Relaxed surfaces of ZrAlRu2 (Fm-3m)

Miller indices refer to the conventional cell with roughly a = 6.2 Å. A slab's termination, or an adsorbate's site, needn't be the most stable one. Unless it was free, the lattice is the bulk crystal's, which may come from another functional.

A (110) slab (7 Al, 14 Ru and 7 Zr atoms), relaxed in r2SCAN:
28
Lattice="4.4233 0 0 0 6.2555 0 0 0 28.27" pbc="T T F"
Zr 0 0 7.503
Ru 2.212 1.659 7.562
Al 0 3.128 7.583
Ru 2.212 4.596 7.562
Al 2.212 0 9.676
Ru 0 1.526 9.687
Zr 2.212 3.128 9.743
Ru 0 4.73 9.687
Zr 0 0 11.929
Ru 2.212 1.558 11.915
Al 0 3.128 11.936
Ru 2.212 4.698 11.915
Al 2.212 0 14.135
Ru 0 1.564 14.135
Zr 2.212 3.128 14.135
Ru 0 4.692 14.135
Zr 0 0 16.341
Al 0 3.128 16.334
Ru 2.212 1.558 16.355
Ru 2.212 4.698 16.355
Zr 2.212 3.128 18.527
Al 2.212 0 18.594
Ru 0 1.526 18.583
Ru 0 4.73 18.583
Ru 2.212 1.659 20.708
Al 0 3.128 20.687
Ru 2.212 4.596 20.708
Zr 0 0 20.767

A (111) slab (8 Al, 16 Ru and 8 Zr atoms), relaxed in r2SCAN with the first 14 atoms held:
32
Lattice="4.4233 0 0 0 7.6614 0 0 0 29.4465" pbc="T T F"
Al 2.212 1.277 12.015
Al 0 5.108 12.015
Ru 0 0 12.917
Ru 2.212 3.831 12.917
Zr 0 2.554 13.82
Zr 2.212 6.385 13.82
Ru 2.212 1.277 14.723
Ru 0 5.108 14.723
Al 0 0 15.626
Al 2.212 3.831 15.626
Ru 0 2.554 16.529
Ru 2.212 6.385 16.529
Zr 2.212 1.277 17.432
Zr 0 5.108 17.432
Ru 0 7.57 7.804
Al 2.212 6.45 8.505
Al 0 2.458 8.587
Ru 0 5.161 9.198
Ru 2.212 1.254 9.256
Zr 2.212 3.819 10.149
Zr 0 0.004 10.298
Ru 0 2.571 11.122
Ru 2.212 6.357 11.139
Ru 0 0.016 18.411
Ru 2.212 3.817 18.431
Al 0 2.575 19.203
Al 2.212 6.367 19.182
Ru 2.212 1.277 20.122
Ru 0 5.116 20.165
Zr 0 0.034 21.027
Zr 2.212 3.821 21.016
Ru 2.212 6.326 21.683

A (210) slab (16 Al, 32 Ru and 16 Zr atoms), relaxed in r2SCAN:
64
Lattice="6.2555 0 0 0 13.9878 0 0 0 26.1902" pbc="T T F"
Ru 1.462 2.1 7.77
Ru 4.794 2.1 7.77
Zr 0 13.956 8.23
Al 3.128 0.125 8.298
Zr 3.128 6.745 8.259
Al 0 6.815 8.357
Ru 1.456 4.834 8.888
Ru 4.799 4.834 8.888
Ru 1.718 11.933 8.978
Ru 4.538 11.933 8.978
Zr 0 9.896 9.481
Zr 3.128 2.789 9.622
Al 0 2.724 9.728
Al 3.128 9.779 9.653
Ru 1.577 7.704 10.161
Ru 4.679 7.704 10.161
Ru 1.54 0.667 10.342
Ru 4.716 0.667 10.342
Zr 0 5.584 11.011
Al 3.128 5.584 10.97
Al 0 12.561 11.002
Zr 3.128 12.588 11.077
Ru 1.575 3.492 11.708
Ru 4.681 3.492 11.708
Ru 1.53 10.463 11.653
Ru 4.726 10.463 11.653
Al 0 8.411 12.347
Zr 0 1.377 12.424
Al 3.128 1.394 12.425
Zr 3.128 8.409 12.377
Ru 1.568 6.317 13.054
Ru 4.687 6.317 13.054
Ru 1.559 13.266 13.137
Ru 4.696 13.266 13.137
Al 0 4.202 13.765
Zr 3.128 4.218 13.766
Zr 0 11.174 13.813
Al 3.128 11.172 13.843
Ru 1.553 2.103 14.482
Ru 4.702 2.103 14.482
Ru 1.598 9.119 14.537
Ru 4.658 9.119 14.537
Zr 0 6.995 15.114
Al 0 0.011 15.22
Zr 3.128 0.011 15.179
Al 3.128 7.022 15.188
Ru 1.588 4.929 15.848
Ru 4.667 4.929 15.848
Ru 1.551 11.879 16.03
Ru 4.704 11.879 16.03
Al 3.128 2.871 16.462
Al 0 9.804 16.537
Zr 0 2.806 16.568
Zr 3.128 9.687 16.71
Ru 1.41 7.65 17.212
Ru 4.845 7.65 17.212
Ru 1.671 0.761 17.302
Ru 4.584 0.761 17.302
Al 3.128 12.768 17.833
Al 0 5.47 17.893
Zr 0 12.838 17.931
Zr 3.128 5.627 17.96
Ru 1.666 3.495 18.42
Ru 4.59 3.495 18.42

A (331) slab (16 Al, 32 Ru and 16 Zr atoms), relaxed in r2SCAN with the first 22 atoms held:
64
Lattice="8.8467 0 0 2.2117 9.6404 0 0 0 26.4809" pbc="T T F"
Al 4.423 4.059 11.447
Al 8.847 4.059 11.447
Ru 2.212 2.537 11.805
Ru 6.635 2.537 11.805
Zr 4.423 1.015 12.164
Zr 8.847 1.015 12.164
Ru 4.423 9.133 12.523
Ru 8.847 9.133 12.523
Al 2.212 7.611 12.882
Al 6.635 7.611 12.882
Ru 4.423 6.089 13.24
Ru 8.847 6.089 13.24
Zr 2.212 4.567 13.599
Zr 6.635 4.567 13.599
Ru 4.423 3.044 13.958
Ru 8.847 3.044 13.958
Al 2.212 1.522 14.317
Al 6.635 1.522 14.317
Ru 0 0 14.676
Ru 4.423 0 14.676
Zr 4.423 8.118 15.034
Zr 8.847 8.118 15.034
Ru 2.218 1.298 7.692
Zr 2.215 9.632 7.976
Zr 6.639 9.62 7.968
Ru 8.846 8.035 8.34
Ru 4.421 8.065 8.322
Al 2.217 6.592 8.661
Al 6.63 6.589 8.661
Ru 4.439 5.18 8.982
Ru 8.83 5.16 8.987
Zr 6.623 3.513 9.271
Zr 2.217 3.562 9.268
Ru 4.416 2.008 9.652
Ru 8.853 2.017 9.658
Al 2.212 0.457 10.073
Al 6.635 0.486 10.06
Ru 6.649 8.646 10.349
Ru 2.198 8.648 10.351
Zr 4.424 7.082 10.769
Zr 8.846 7.081 10.77
Ru 2.212 5.542 11.091
Ru 6.634 5.525 11.079
Ru 2.212 6.576 15.427
Ru 6.634 6.576 15.42
Al 4.422 5.073 15.772
Al 8.846 5.1 15.772
Ru 2.222 3.599 16.101
Ru 6.623 3.601 16.101
Zr 8.848 2.051 16.391
Zr 4.424 1.974 16.506
Ru 2.185 0.439 16.92
Ru 6.672 0.436 16.935
Al 6.639 8.642 17.114
Al 2.213 8.621 17.155
Ru 4.433 7.212 17.467
Ru 8.833 7.189 17.474
Zr 2.206 5.607 17.883
Zr 6.638 5.608 17.891
Ru 4.422 3.974 18.178
Ru 8.844 3.989 18.184
Al 2.146 2.533 18.44
Al 6.687 2.553 18.448
Ru 8.818 1.08 18.693
